Relaxed structures from a DFT study of S on Si's site in SiC (P63mc)

They can include metastable forms and reference structures, such as a clean host or a free molecule. Learned potentials proposed many of the starting structures, and made any amorphous part.

A periodic cell (C200SSi199), relaxed in r2SCAN:
400
Lattice="15.3893 0 0 -7.6947 13.3275 0 0 0 20.1545" pbc="T T T"
Si 0.001 -0.001 0
Si 12.313 -0.001 -0.001
Si -1.537 2.664 -0.001
Si 1.541 2.662 0
Si 4.618 2.664 0.001
Si 7.695 2.663 0.002
Si 10.774 2.665 0
Si -3.073 5.329 -0.001
Si 0.004 5.326 -0.001
Si 3.079 5.33 0.001
Si 6.157 5.33 0.001
Si 9.236 5.332 0.002
Si -4.611 8 0.004
Si 1.541 7.996 0.002
Si 4.619 7.996 0.001
Si 7.697 7.997 0.001
Si -6.15 10.662 0.004
Si -3.065 10.655 0.011
Si 3.084 10.661 -0.001
Si 6.16 10.662 0
Si -4.613 13.323 0.004
Si -1.539 13.321 0.004
Si 1.543 13.324 -0.001
C 0 0 1.889
C 9.238 -0.001 1.888
C 12.314 0 1.888
C -1.538 2.664 1.888
C 1.542 2.658 1.888
C 4.618 2.662 1.892
C 7.694 2.662 1.892
C 10.773 2.665 1.889
C -3.075 5.328 1.888
C 0.008 5.322 1.885
C 3.082 5.327 1.89
C 6.159 5.329 1.89
C 9.237 5.334 1.892
C -4.613 8.005 1.903
C -1.534 7.966 1.854
C 1.544 7.994 1.89
C 4.623 7.995 1.89
C 7.698 7.998 1.892
C -3.047 10.645 1.916
C -6.146 10.662 1.902
C 0.029 10.673 1.854
C 3.09 10.66 1.885
C 6.164 10.663 1.888
C -4.611 13.319 1.902
C -1.544 13.32 1.903
Si -0.001 1.777 2.519
Si 3.078 1.774 2.522
Si 6.154 1.771 2.52
Si 9.236 1.773 2.518
Si 12.312 1.777 2.518
Si -1.533 4.442 2.518
Si 1.543 4.436 2.519
Si 4.62 4.44 2.52
Si 7.697 4.441 2.519
Si 10.777 4.442 2.518
Si -3.063 7.11 2.513
Si 0.005 7.103 2.526
Si 3.082 7.106 2.52
Si 6.159 7.107 2.52
Si 9.238 7.113 2.519
Si -1.456 9.726 2.524
Si -4.594 9.785 2.512
Si 1.546 9.772 2.526
Si 4.624 9.774 2.519
Si 7.697 9.775 2.522
Si -6.161 12.442 2.523
Si -3.076 12.413 2.512
Si 0.006 12.425 2.513
Si 3.082 12.435 2.518
Si 6.155 12.44 2.519
C -1.205 9.581 4.275
C -0.006 1.781 4.417
C 3.071 1.783 4.419
C 6.145 1.753 4.416
C 9.233 1.773 4.415
C 12.309 1.779 4.415
C -1.536 4.438 4.414
C 1.555 4.422 4.414
C 4.625 4.435 4.416
C 7.699 4.44 4.416
C 10.776 4.445 4.415
C 0.042 7.037 4.417
C -3.06 7.114 4.409
C 3.096 7.098 4.414
C 6.167 7.105 4.416
C 9.249 7.13 4.416
C 1.622 9.773 4.417
C 4.643 9.77 4.414
C 7.686 9.777 4.419
C 0.004 12.421 4.409
C 3.084 12.439 4.414
C 6.149 12.442 4.417
C -6.18 12.453 4.423
C -4.663 9.83 4.459
C -3.15 12.451 4.459
Si 12.306 0.004 5.038
Si 15.368 0.013 5.043
Si 1.535 2.667 5.041
Si 4.614 2.661 5.041
Si 7.695 2.658 5.036
Si 10.771 2.667 5.037
Si 13.845 2.669 5.038
Si -3.07 5.334 5.033
Si 0.02 5.3 5.039
Si 3.085 5.324 5.036
Si 6.16 5.329 5.038
Si 9.24 5.335 5.036
Si -4.588 7.989 5.047
Si -1.474 7.978 5.002
Si 1.552 7.989 5.024
Si 4.626 7.994 5.036
Si 7.697 8.001 5.041
Si 0.049 10.615 5.002
Si 3.115 10.66 5.039
Si 6.153 10.665 5.041
Si -1.518 13.306 5.047
Si 1.541 13.32 5.033
Si 3.022 0.034 5.065
Si 9.176 10.694 5.065
S -3.27 10.773 5.12
C 3.054 0.018 6.944
C 6.148 -0.001 6.925
C 9.23 -0.001 6.925
C 12.305 0.003 6.93
C 15.376 0.008 6.935
C 1.531 2.67 6.932
C 4.613 2.665 6.929
C 7.69 2.665 6.926
C 10.768 2.668 6.927
C 13.845 2.669 6.93
C -3.079 5.335 6.925
C 0 5.326 6.931
C 3.078 5.33 6.927
C 6.156 5.331 6.928
C 9.232 5.335 6.926
C -4.62 8.003 6.925
C -1.535 7.999 6.91
C 1.541 7.995 6.921
C 4.618 7.997 6.927
C 7.693 8 6.929
C -3.153 10.706 6.928
C 0 10.658 6.91
C 3.082 10.665 6.931
C 6.148 10.666 6.932
C 9.206 10.674 6.944
Si -1.537 6.223 7.55
Si -3.073 8.868 7.535
Si 0.001 8.884 7.544
Si 1.537 11.547 7.55
Si -1.522 11.555 7.535
Si 1.518 0.905 7.572
Si 4.606 0.894 7.562
Si 7.696 0.889 7.557
Si 10.767 0.89 7.557
Si 13.838 0.896 7.563
Si -0.007 3.558 7.563
Si 3.073 3.556 7.56
Si 6.153 3.555 7.558
Si 9.231 3.556 7.556
Si 12.307 3.558 7.557
Si 1.538 6.221 7.554
Si 4.615 6.22 7.557
Si 7.692 6.221 7.558
Si 10.773 6.219 7.557
Si 3.076 8.886 7.554
Si 6.151 8.888 7.56
Si 9.223 8.891 7.562
Si -4.677 11.586 7.589
Si 4.61 11.554 7.563
Si 7.67 11.56 7.572
C -1.543 6.224 9.449
C -3.082 8.9 9.431
C -0.001 8.885 9.445
C -1.554 11.546 9.431
C 1.533 11.552 9.449
C 1.528 0.895 9.464
C 4.609 0.89 9.455
C 7.689 0.888 9.451
C 10.767 0.891 9.453
C 13.843 0.893 9.458
C -0.006 3.557 9.458
C 3.073 3.555 9.456
C 6.152 3.555 9.454
C 9.229 3.557 9.452
C 12.307 3.558 9.453
C 1.537 6.221 9.452
C 4.615 6.221 9.453
C 7.692 6.222 9.454
C 10.77 6.225 9.451
C 3.076 8.886 9.452
C 6.152 8.888 9.456
C 9.229 8.891 9.455
C -4.635 11.561 9.469
C 4.612 11.554 9.458
C 7.683 11.557 9.464
Si 3.067 0.01 10.088
Si 6.149 0.001 10.07
Si 9.229 0 10.075
Si 12.305 0.003 10.08
Si 15.379 0.006 10.086
Si 1.532 2.672 10.083
Si 4.612 2.669 10.079
Si 7.691 2.667 10.076
Si 10.769 2.668 10.076
Si 13.845 2.67 10.08
Si -3.08 5.335 10.075
Si -0.003 5.335 10.075
Si 3.075 5.333 10.077
Si 6.153 5.333 10.077
Si 9.231 5.334 10.076
Si -4.621 8.002 10.07
Si -1.539 8.002 10.066
Si 1.537 7.998 10.073
Si 4.613 7.998 10.077
Si 7.69 7.999 10.079
Si -3.089 10.669 10.073
Si -0.004 10.659 10.067
Si 3.073 10.663 10.075
Si 6.147 10.664 10.083
Si 9.22 10.666 10.088
C 3.073 0.004 11.972
C 9.23 0.001 11.964
C 12.307 0.002 11.968
C 15.384 0.003 11.972
C 1.536 2.669 11.97
C 4.614 2.667 11.967
C 7.692 2.666 11.965
C 10.769 2.667 11.965
C 13.847 2.668 11.968
C -3.081 5.334 11.964
C -0.003 5.334 11.965
C 3.076 5.333 11.966
C 6.154 5.332 11.966
C 9.232 5.333 11.965
C -4.617 8.001 11.96
C -1.544 8.001 11.958
C 1.536 7.998 11.963
C 4.615 7.998 11.966
C 7.692 7.998 11.967
C -3.083 10.665 11.961
C -0.006 10.664 11.958
C 3.074 10.663 11.965
C 6.151 10.663 11.97
C 9.227 10.664 11.972
C -1.543 13.326 11.96
Si -0.004 1.78 12.601
Si 3.075 1.781 12.602
Si 6.153 1.777 12.595
Si 9.231 1.778 12.596
Si 12.308 1.779 12.598
Si -1.541 4.445 12.596
Si 1.536 4.446 12.598
Si 4.615 4.444 12.598
Si 7.693 4.444 12.597
Si 10.77 4.444 12.596
Si -3.08 7.11 12.593
Si -0.003 7.111 12.593
Si 3.075 7.11 12.596
Si 6.153 7.109 12.598
Si 9.232 7.11 12.595
Si -4.62 9.776 12.597
Si -1.542 9.776 12.592
Si 1.535 9.775 12.593
Si 4.613 9.774 12.598
Si 7.69 9.774 12.602
Si -6.16 12.442 12.602
Si -3.081 12.441 12.597
Si -0.003 12.44 12.593
Si 3.074 12.44 12.596
Si 6.151 12.441 12.601
C -0.001 1.778 14.495
C 3.077 1.778 14.496
C 6.155 1.776 14.491
C 9.232 1.778 14.491
C 12.31 1.778 14.493
C -1.54 4.444 14.491
C 1.539 4.443 14.492
C 4.617 4.443 14.493
C 7.694 4.443 14.493
C 10.771 4.443 14.491
C -3.079 7.109 14.489
C -0.002 7.109 14.488
C 3.077 7.108 14.491
C 6.156 7.108 14.493
C 9.234 7.109 14.491
C -4.618 9.774 14.492
C -1.541 9.775 14.488
C 1.537 9.774 14.488
C 4.616 9.774 14.492
C 7.694 9.774 14.496
C -6.157 12.44 14.496
C -3.079 12.439 14.492
C -0.002 12.439 14.489
C 3.076 12.44 14.491
C 6.154 12.44 14.495
Si -0.001 0.001 15.119
Si 3.078 0 15.118
Si 6.155 0 15.116
Si 9.232 0.001 15.114
Si 12.309 0.001 15.116
Si -1.541 2.667 15.116
Si 1.538 2.667 15.118
Si 4.617 2.666 15.117
Si 7.694 2.665 15.116
Si 10.771 2.666 15.115
Si -3.079 5.332 15.114
Si 0 5.332 15.113
Si 3.077 5.332 15.116
Si 6.156 5.331 15.117
Si 9.234 5.332 15.116
Si -4.617 7.997 15.116
Si -1.54 7.997 15.113
Si 1.538 7.997 15.113
Si 4.616 7.997 15.116
Si 7.695 7.997 15.117
Si -6.156 10.662 15.118
Si -3.078 10.662 15.115
Si -0.001 10.663 15.113
Si 3.077 10.662 15.114
Si 6.154 10.662 15.118
C 0.001 -0.001 17.007
C 6.156 -0.001 17.005
C 9.233 0.001 17.002
C 12.312 0 17.004
C -1.539 2.665 17.004
C 1.54 2.664 17.006
C 4.618 2.664 17.006
C 7.695 2.664 17.006
C 10.772 2.666 17.004
C -3.079 5.331 17.002
C 0.003 5.329 17.001
C 3.079 5.33 17.005
C 6.157 5.33 17.006
C 9.235 5.331 17.006
C -4.616 7.997 17.005
C -1.538 7.995 17.002
C 1.541 7.995 17.001
C 4.618 7.996 17.005
C 7.696 7.996 17.006
C -6.153 10.662 17.008
C -3.076 10.661 17.004
C 0.002 10.662 17.002
C 3.081 10.661 17.001
C 6.158 10.662 17.006
C -4.615 13.326 17.008
Si 1.541 0.887 17.638
Si 4.618 0.887 17.638
Si 7.695 0.887 17.637
Si 10.773 0.889 17.635
Si 13.851 0.888 17.636
Si 0.001 3.553 17.635
Si 3.079 3.553 17.636
Si 6.157 3.553 17.637
Si 9.234 3.554 17.637
Si 12.311 3.554 17.635
Si -1.537 6.215 17.63
Si 1.54 6.219 17.635
Si 4.618 6.219 17.636
Si 7.696 6.219 17.637
Si 10.774 6.221 17.637
Si -3.076 8.885 17.636
Si 0.003 8.883 17.633
Si 3.079 8.884 17.635
Si 6.157 8.885 17.636
Si 9.236 8.885 17.638
Si -4.613 11.548 17.64
Si -1.537 11.549 17.636
Si 7.697 11.55 17.638
Si 1.544 11.551 17.63
Si 4.618 11.55 17.635
C 1.543 0.884 19.534
C 4.618 0.886 19.535
C 7.694 0.885 19.536
C 10.774 0.889 19.53
C 13.852 0.887 19.53
C 0.003 3.549 19.529
C 3.08 3.552 19.532
C 6.157 3.552 19.533
C 9.234 3.554 19.533
C 12.312 3.553 19.53
C -1.535 6.209 19.518
C 1.542 6.217 19.53
C 4.619 6.218 19.532
C 7.697 6.22 19.533
C 10.775 6.222 19.536
C -3.073 8.883 19.531
C 0.004 8.883 19.524
C 3.081 8.884 19.53
C 6.159 8.885 19.532
C 9.237 8.885 19.535
C -4.608 11.545 19.539
C -1.535 11.548 19.531
C 7.701 11.549 19.534
C 1.551 11.552 19.518
C 4.622 11.55 19.529
Si -1.533 7.982 20.143
Si 0.015 10.664 20.143
